Relaxed structures: amorphous In42Sn27Ge18Si13 oxide

A learned potential made each cell by melting and quenching, and DFT then relaxed it at 0 K.

A cell of the glass, with its volume free (Ge6In16O66Si5Sn10), relaxed in r2SCAN+rVV10:
103
Lattice="10.9659 0 0 0 10.9659 0 0 0 10.9659" pbc="T T T"
O 3.677 3.075 0.028
O 2.382 0.01 0.069
O 7.49 0.825 0.072
O 0.656 8.585 0.082
O 0.898 2.866 0.38
O 3.454 8.176 0.575
O 5.142 4.919 0.828
O 9.081 8.708 0.757
In 6.818 9.811 0.842
O 8.532 3.516 1.014
Ge 6.354 6.105 1.158
Sn 0.921 0.88 1.308
O 2.448 5.615 1.254
O 10.649 5.861 1.376
Sn 8.377 1.614 1.694
O 6.02 7.785 1.684
Sn 2.988 3.776 1.818
In 10.461 3.857 1.853
O 5.183 10.383 1.959
O 2.511 1.755 2.116
O 10.285 1.744 2.226
Sn 3.977 8.774 2.311
O 8.14 10.657 2.272
O 0.366 10.131 2.535
O 7.12 5.59 2.687
In 4.252 1.052 2.922
O 4.513 3.182 3.033
O 1.333 3.927 2.952
In 1.03 6.228 2.965
O 7.08 2.005 3.149
O 1.987 8.078 3.051
In 9.459 9.132 3.169
O 2.916 10.322 3.257
Si 1.527 9.557 3.554
In 6.359 3.897 3.799
O 9.964 4.294 3.808
O 10.066 7.097 3.838
In 6.533 7.257 3.924
O 4.545 7.991 4.047
O 7.564 8.964 4.054
In 7.25 0.078 4.349
O 2.272 5.603 4.515
O 9.329 10.884 4.61
O 5.108 0.379 4.674
O 0.798 1.58 4.8
Ge 9.342 5.622 4.78
O 5.483 5.624 4.867
In 0.914 3.675 4.999
O 0.92 9.577 5.032
O 7.896 4.383 5.29
Sn 3.702 6.628 5.311
Ge 10.45 0.831 5.595
O 8.075 6.839 5.568
O 6.81 1.652 5.847
O 4.246 2.578 6.027
O 10.651 5.273 5.968
Si 5.208 1.257 6.07
O 9.705 2.099 6.633
O 2.481 7.68 6.654
Ge 8.519 8.186 6.724
O 1.888 3.489 6.783
O 7.554 9.631 6.78
Sn 7.947 2.99 6.9
O 3.784 5.242 6.929
In 6.487 5.734 6.916
O 5.175 7.44 6.869
Sn 0.964 9.057 6.946
O 10.259 7.873 6.982
O 10.649 10.715 7.021
Si 3.45 3.616 7.053
O 4.922 0.284 7.302
O 6.238 3.822 7.434
In 10.548 5.634 7.925
O 8.724 4.538 8.049
O 7.761 7.207 8.031
In 5.807 9.509 8.04
Sn 3.7 6.931 8.273
O 7.779 1.419 8.433
O 1.632 9.961 8.538
O 3.889 3.208 8.592
In 9.925 0.712 8.722
O 1.229 1.777 8.976
O 4.125 8.77 8.98
O 0.806 4.553 9.327
O 4.933 5.74 9.315
O 1.984 7.148 9.266
O 9.603 9.389 9.324
In 3.189 1.402 9.619
O 9.894 2.651 9.632
Ge 6.563 1.523 9.705
O 9.937 6.442 9.724
Si 0.524 3.006 9.75
O 5.111 0.599 9.87
Sn 8.381 7.715 9.879
O 6.841 9.013 9.91
O 6.386 3.27 10.071
Ge 4.781 4.165 10.084
In 8.402 4.262 10.063
Sn 2.45 9.116 10.142
O 7.497 6.109 10.783
In 0.96 6.24 10.8
Si 10.279 9.451 10.825
O 10.485 0.104 10.95

A cell of the glass, with its volume free (Ge7In14O63Si4Sn10), relaxed in r2SCAN+rVV10:
98
Lattice="10.8377 0 0 0 10.8377 0 0 0 10.8377" pbc="T T T"
O 0.507 4.81 0.116
Sn 2.437 0.19 0.248
O 0.46 0.484 0.215
Sn 7.272 0.762 0.368
O 7.22 9.5 0.429
O 5.694 3.842 0.618
Sn 9.501 4.056 0.632
O 6.356 6.988 0.761
O 8.097 2.668 0.919
In 9.201 8.899 0.957
O 10.586 7.213 1.238
O 2.318 9.272 1.218
Sn 1.606 6.17 1.4
Ge 3.806 8.364 1.423
O 9.026 0.06 1.667
Ge 10.589 0.856 1.747
O 3.502 6.67 1.696
O 6.291 1.332 2.012
O 10.789 2.611 1.953
O 3.108 0.927 2.076
O 7.502 5.126 2.178
Si 6.955 6.661 2.256
Sn 6.546 3.343 2.361
O 8.303 7.627 2.39
O 10.024 4.849 2.57
O 4.892 9.033 2.627
O 1.728 4.588 2.67
In 5.006 0.219 2.978
O 0.668 0.146 3.09
Si 0.393 3.795 3.072
O 1.216 7.246 3.223
Sn 9.946 6.823 3.278
O 4.878 4.007 3.465
O 6.101 6.865 3.563
Ge 2.264 0.817 3.791
O 7.593 2.723 3.921
O 2.556 2.555 4.053
O 3.568 10.66 4.391
Si 3.924 3.26 4.577
O 10.799 3.36 4.556
O 9.828 8.319 4.617
O 6.396 10.457 4.612
O 3.627 7.194 4.69
Si 2.017 7.334 4.666
O 9.158 5.949 4.926
In 5.199 5.832 5.033
O 9.317 0.66 5.083
In 8.383 4.118 5.083
In 4.77 9.001 5.1
In 0.042 9.947 5.056
O 4.867 2.172 5.324
O 1.82 8.79 5.341
O 1.289 0.723 5.444
O 1.129 6.241 5.478
Ge 7.656 0.278 5.617
O 3.592 4.458 5.681
Sn 10.744 2.022 6.107
O 6.521 4.623 6.117
O 6.011 7.635 6.209
In 10.071 7.108 6.449
O 9.251 3.257 6.767
O 7.98 9.795 6.783
O 7.163 1.482 6.872
Sn 5.774 2.974 6.936
In 1.788 4.917 6.866
O 4.121 9.752 6.941
O 0.126 9.129 7.225
O 1.168 2.968 7.288
Ge 6.924 8.169 7.59
In 2.273 9.039 7.553
O 10.071 0.906 7.746
O 2.967 7.03 7.762
O 0.064 5.928 7.918
O 8.641 7.756 7.859
O 4.417 2.202 8.124
Sn 9.405 9.88 8.314
Sn 8.583 2.268 8.405
In 4.708 0.081 8.524
O 6.925 3.432 8.721
O 2.423 4.559 8.81
O 6.317 9.448 8.752
O 6.484 7.092 9.065
O 2.723 10.417 9.184
Ge 3.126 6.124 9.257
In 1.092 3.091 9.416
O 8.303 0.542 9.493
O 9.904 2.975 9.747
O 4.598 5.266 9.657
In 10.488 6.628 9.783
O 9.967 8.771 9.9
In 4.466 2.971 10.087
In 6.65 5.238 10.125
O 5.426 0.941 10.331
O 1.924 6.909 10.315
Ge 6.172 8.369 10.323
O 8.701 5.556 10.426
O 2.598 2.15 10.464
O 4.481 8.672 10.624

A cell of the glass, with its volume free (Ge7In16O66Si5Sn9), relaxed in r2SCAN+rVV10:
103
Lattice="11.0525 0 0 0 11.0525 0 0 0 11.0525" pbc="T T T"
In 8.115 7.881 0.149
O 1.163 7.68 0.208
Ge 9.073 0.34 0.334
O 7.47 1.083 0.318
O 0.646 3.864 0.387
O 4.827 7.101 0.429
Si 1.917 9.087 0.572
O 5.975 3.836 0.698
O 10.534 1.276 0.774
O 0.924 10.241 0.945
Ge 7.726 4.044 1.037
In 5.866 0.025 1.128
O 8.141 5.713 1.289
O 3.955 0.473 1.38
Ge 4.39 4.406 1.689
O 2.952 8.728 1.792
Ge 3.944 7.303 1.95
O 8.415 2.902 2.13
O 3.276 3.126 2.118
In 1.246 4.639 2.097
O 8.487 8.236 2.148
O 9.036 10.75 2.112
O 3.108 5.763 2.227
In 0.127 0.087 2.574
Ge 3.457 1.464 2.706
O 0.093 6.224 2.747
O 6.538 9.996 2.829
O 5.541 4.907 2.885
Si 8.132 9.63 2.926
In 9.125 6.331 3.031
O 1.793 1.203 3.209
O 4.967 7.541 3.347
O 10.431 1.878 3.59
Si 8.972 2.705 3.671
O 4.517 1.34 4.054
O 1.467 4.146 4.061
O 9.388 4.244 4.12
O 0.454 9.621 4.069
O 7.987 1.735 4.449
O 7.63 6.566 4.42
O 8.489 9.576 4.492
Sn 5.717 5.893 4.6
In 5.346 9.179 4.598
In 0.851 6.085 4.724
O 2.218 7.582 4.747
Sn 0.97 2.373 4.764
O 3.214 9.934 4.913
Si 1.778 9.117 4.951
O 6.797 4.198 5.203
O 10.087 7.034 5.228
In 8.582 5.22 5.809
Sn 9.913 8.946 5.776
Sn 3.916 0.632 5.864
O 5.641 7.556 5.87
O 5.802 10.737 5.855
O 2.141 1.529 6.031
O 4.505 5.018 6.04
In 7.681 0.674 6.152
O 10.727 2.881 6.194
O 0.959 9.283 6.409
O 1.337 5.2 6.585
O 9.61 10.775 6.649
O 4.797 2.08 6.913
Sn 5.961 3.713 6.927
O 7.591 2.432 7.322
Ge 0.201 4.069 7.327
In 3.155 5.904 7.368
O 9.871 5.143 7.492
O 7.288 5.401 7.535
O 8.747 8.43 7.52
In 6.683 7.44 7.662
O 3.319 10.999 7.789
O 2.839 7.917 8.005
Sn 1.878 9.649 8.241
O 3.042 3.977 8.39
O 5.459 9.013 8.4
O 7.569 10.874 8.414
O 4.842 6.349 8.587
Sn 9.584 10.116 8.6
In 3.819 1.904 8.755
O 0.473 11.011 8.826
O 0.293 3.342 8.927
O 0.194 8.503 8.903
O 5.71 3.432 8.963
In 8.767 5.39 9.199
O 1.219 5.967 9.341
Ge 6.165 10.305 9.289
In 7.359 2.043 9.359
O 9.409 1.086 9.607
O 5.393 0.765 9.748
In 4.137 7.981 9.686
O 7.176 6.708 9.806
Si 0.349 7.216 9.919
Sn 0.344 1.59 10.018
Sn 1.988 4.189 10.035
In 5.556 5.179 10.09
O 2.279 2.037 10.183
O 9.873 6.786 10.32
O 2.77 9.486 10.254
O 8.273 3.744 10.395
O 9.168 9.736 10.589
O 6.412 9.492 10.875
O 3.715 4.649 11.042

A cell of the glass, with its volume free (Ge6In14O63Si5Sn10), relaxed in r2SCAN+rVV10:
98
Lattice="10.6676 0 0 0 10.6676 0 0 0 10.6676" pbc="T T T"
O 1.015 3.531 0.451
In 4.3 7.915 0.478
Sn 0.651 8.118 0.489
O 8.264 9.905 0.505
O 3.119 1.502 0.707
In 2.147 5.268 0.655
In 5.689 5.228 0.784
Sn 7.673 7.987 0.949
O 10.002 1.341 1.139
Ge 7.452 2.666 1.221
O 4.311 9.938 1.321
O 9.582 7.54 1.378
O 1.252 9.809 1.467
O 5.929 3.351 1.556
O 8.685 3.802 1.805
Ge 8.962 0.173 1.919
O 3.471 4.225 1.917
O 7.238 6.253 1.874
O 1.778 6.981 1.869
Sn 10.548 3.071 2.034
O 7.37 1.118 2.15
Ge 3.227 2.538 2.123
O 4.581 6.592 2.133
O 6.751 8.974 2.636
In 5.487 0.023 2.836
O 0.226 5.123 2.84
O 1.627 2.438 2.933
In 8.901 5.805 2.908
Ge 1.764 9.633 3.098
O 4.309 1.74 3.282
O 9.432 9.983 3.292
Ge 1.251 6.53 3.602
Si 4.424 6.218 3.698
O 3.443 9.424 3.688
O 9.811 2.358 3.823
O 0.88 8.298 3.905
O 2.891 6.231 4.222
O 1.306 0.185 4.303
O 8.878 7.49 4.313
O 5.046 4.798 4.37
O 7.879 4.994 4.633
O 5.434 7.184 4.587
Sn 7.128 8.446 4.558
Sn 0.866 2.083 4.886
O 5.63 10.145 4.948
O 6.765 1.899 5.123
In 4.432 2.865 5.07
O 0.49 6.151 5.233
In 10.297 9.605 5.252
In 8.516 3.148 5.375
O 2.366 3.357 5.455
O 7.989 10.088 5.557
Sn 3.472 9.828 5.66
Si 6.737 0.431 5.837
Sn 6.259 5.562 5.928
O 10.533 3.518 6.006
O 3.71 1.095 6.113
O 10.382 0.902 6.191
In 9.218 6.543 6.233
O 7.195 7.423 6.366
Sn 1.296 4.812 6.498
O 1.663 9.428 6.458
O 5.168 3.608 6.907
O 9.789 8.477 6.964
O 7.825 4.839 7.076
O 4.159 8.842 7.213
O 6.273 0.54 7.391
O 8.509 2.299 7.476
O 5.257 6.234 7.536
O 2.605 5.619 7.638
Si 9.874 1.356 7.684
O 10.472 5.636 7.71
In 4.507 1.662 7.965
In 5.916 8.097 8.185
O 9.304 0.033 8.427
In 2.226 8.987 8.363
O 0.308 2.177 8.466
Sn 4.234 4.798 8.469
Si 9.355 8.887 8.509
O 7.667 9.07 8.698
Sn 7.783 3.753 8.762
O 3.252 3.085 8.855
O 2.882 0.303 9.132
Si 10.006 5.936 9.245
O 9.089 7.275 9.153
In 7.272 0.298 9.404
O 0.148 9.041 9.39
O 6.022 4.304 9.48
O 5.015 9.372 9.669
O 9.11 4.728 9.813
O 5.428 1.262 9.899
In 1.715 2.024 9.853
O 7.874 2.235 10.186
O 0.615 6.237 10.197
O 2.489 8.203 10.222
O 3.902 5.758 10.27
Ge 4.159 0.132 10.434
O 6.228 7.253 10.407

A cell of the glass, with its volume free (Ge6In16O66Si5Sn10), relaxed in r2SCAN+rVV10:
103
Lattice="10.8645 0 0 0 10.8645 0 0 0 10.8645" pbc="T T T"
Sn 0.76 10.676 0.237
In 6.007 1.391 0.302
O 9.449 3.845 0.263
Ge 1.092 7.122 0.344
Ge 0.159 3.086 0.42
O 6.624 8.744 0.355
O 1.465 8.799 0.434
O 4.175 2.586 0.631
O 2.462 6.131 0.725
Si 3.956 6.777 0.824
Sn 8.352 9.735 0.85
O 4.575 10.631 0.792
O 8.019 5.86 0.926
O 6.888 3.479 0.963
Si 9.147 7.004 1.028
Si 8.28 4.28 1.31
O 5.017 5.647 1.254
O 10.632 6.451 1.311
O 10.155 10.244 1.623
O 3.874 8.003 1.898
O 1.736 0.133 2.028
O 0.713 2.764 2.028
Sn 5.415 9.191 2.014
Sn 5.152 3.896 2.093
O 8.724 8.072 2.183
O 7.074 10.4 2.276
In 3.419 1.314 2.397
O 5.503 1.917 2.624
O 3.261 3.75 2.843
O 8.8 4.219 2.852
O 6.274 7.786 3.254
Sn 0.534 9.78 3.296
O 8.191 1.883 3.366
O 1.319 7.875 3.356
In 10.267 2.374 3.506
O 4.817 10.441 3.594
O 6.07 4.635 3.842
Sn 6.642 0.699 3.918
Ge 2.438 4.814 3.978
O 0.732 5.004 4.036
O 3.308 6.408 3.964
Sn 8.078 8.07 4.088
O 10.599 0.453 4.3
O 3.303 1.372 4.524
Si 2.562 7.952 4.525
O 9.966 8.689 4.511
O 2.251 9.7 4.529
Sn 7.687 3.609 4.57
In 5.32 6.538 4.643
O 8.792 6.214 4.796
O 7.659 9.985 4.897
In 0.011 6.714 5.033
Ge 3.748 10.528 5.18
O 4.047 8.44 5.296
O 9.523 3.125 5.373
O 6.805 2.008 5.464
O 2.973 4.135 5.527
O 1.039 2.509 5.671
O 6.926 7.536 5.782
O 1.834 7.348 5.882
In 9.468 10.578 5.911
Ge 2.798 2.254 6.08
O 5.269 10.732 6.126
O 4.548 2.657 6.629
Si 10.585 2.757 6.582
O 7.346 4.526 6.592
O 2.768 0.497 6.716
O 4.901 6.129 6.651
Sn 8.236 6.353 6.86
In 6.651 9.318 6.867
O 10.753 9.37 6.969
O 10.2 6.506 7.148
O 10.328 1.272 7.288
Sn 3.984 4.497 7.3
In 6.038 1.416 7.396
In 3.47 7.605 7.395
O 7.854 0.088 7.494
O 10.4 3.807 7.766
O 2.444 3.092 7.879
In 1.268 10.581 7.911
O 8.043 8.076 8.067
O 2.773 5.786 8.218
O 5.29 8.718 8.299
Ge 6.944 4.155 8.375
O 2.55 9.039 8.509
In 0.94 4.987 8.583
In 10.132 8.197 8.605
O 7.522 2.547 8.668
O 5.258 4.118 8.844
O 7.573 5.718 8.871
In 9.079 1.027 9.041
O 4.978 1.006 9.239
O 10.469 10.155 9.47
O 0.478 6.765 9.587
In 6.472 7.45 9.6
In 3.18 2.379 9.685
In 4.034 9.86 9.719
O 2.225 0.481 9.831
O 1.426 3.749 10.29
O 4.446 7.415 10.271
O 7.835 0.482 10.642
O 10.597 1.538 10.551
O 9.107 8.055 10.626

A cell of the glass, with its volume free (Ge7In16O66Si4Sn10), relaxed in r2SCAN+rVV10:
103
Lattice="10.9868 0 0 0 10.9868 0 0 0 10.9868" pbc="T T T"
O 8.033 7.157 0.108
Si 6.903 0.028 0.317
O 2.167 1.732 0.281
Sn 5.077 4.278 0.329
O 8.541 0.168 0.565
O 10.216 8.606 0.823
O 0.923 4.605 0.929
Ge 8.21 5.542 0.893
O 1.573 10.157 0.907
O 8.05 2.693 1.334
O 6.583 5.24 1.373
O 2.471 7.401 1.492
Ge 1.958 0.71 1.691
O 6.194 0.099 1.791
Sn 9.767 1.831 1.947
O 5.293 2.835 1.868
O 3.93 5.092 1.931
In 0.876 8.579 2.12
O 9.267 5.442 2.252
O 0.447 0.957 2.6
O 3.339 0.71 2.709
Sn 6.867 1.761 2.759
Sn 0.289 4.824 2.805
O 0.415 6.773 3.25
In 3.582 6.969 3.213
O 9.971 3.338 3.284
Sn 5.085 4.231 3.332
O 5.942 8.802 3.297
O 8.689 0.967 3.4
O 3.161 9.008 3.491
Sn 4.686 10.414 3.471
O 1.656 3.691 3.665
O 6.952 3.52 3.821
O 5.413 6.108 4.018
O 8.233 6.812 4.005
O 8.926 9.262 4.03
Ge 7.428 8.417 4.089
O 0.421 9.412 4.106
Sn 8.473 4.76 4.164
O 5.864 0.915 4.263
O 2.675 5.865 4.746
In 10.213 7.568 4.729
In 9.987 10.979 4.775
O 4.017 3.548 4.872
Si 2.52 4.27 4.901
O 10.195 5.014 5.197
In 2.121 9.865 5.226
O 3.962 10.707 5.38
O 7.064 8.212 5.833
O 7.305 5.062 5.868
Sn 5.921 6.544 5.914
O 4.411 7.85 5.942
O 0.805 0.365 6.103
O 9.705 2.046 6.202
In 5.085 1.185 6.274
O 1.819 3.828 6.347
O 8.732 10.677 6.564
O 7.139 1.936 6.725
Sn 10.759 3.689 6.739
O 10.119 7.968 6.736
O 1.917 8.713 6.955
Si 8.546 1.23 7.108
Ge 3.384 7.792 7.312
In 6.698 3.881 7.516
In 8.306 8.683 7.515
O 4.797 2.87 7.551
O 5.279 5.608 7.587
Ge 1.27 0.895 7.733
O 2.578 6.293 7.695
O 2.974 0.927 7.908
O 10.733 5.318 7.866
O 5.624 0.076 8.039
In 3.395 4.394 8.118
In 0.617 7.263 8.054
O 8.78 3.774 8.186
O 0.56 2.448 8.342
O 7.98 6.414 8.292
O 6.386 8.385 8.357
O 8.79 1.163 8.73
O 3.95 8.566 8.812
Ge 9.272 5.396 8.908
O 0.736 10.729 9.017
Ge 5.388 9.693 9.119
In 4.515 1.493 9.358
In 6.181 6.567 9.385
O 9.164 9.088 9.444
O 1.756 4.684 9.481
O 6.522 4.199 9.761
O 10.203 6.758 9.77
O 1.516 7.842 9.837
In 2.356 9.681 9.986
In 9.944 10.952 10.042
In 8.107 2.696 10.148
O 3.852 3.305 10.06
O 4.445 5.993 10.348
O 4.158 10.609 10.251
O 6.444 1.367 10.445
Sn 1.058 3.148 10.48
O 6.535 9.659 10.525
O 9.066 4.623 10.59
Si 9.43 7.945 10.601
O 10.364 2.059 10.939
In 2.326 6.189 10.87
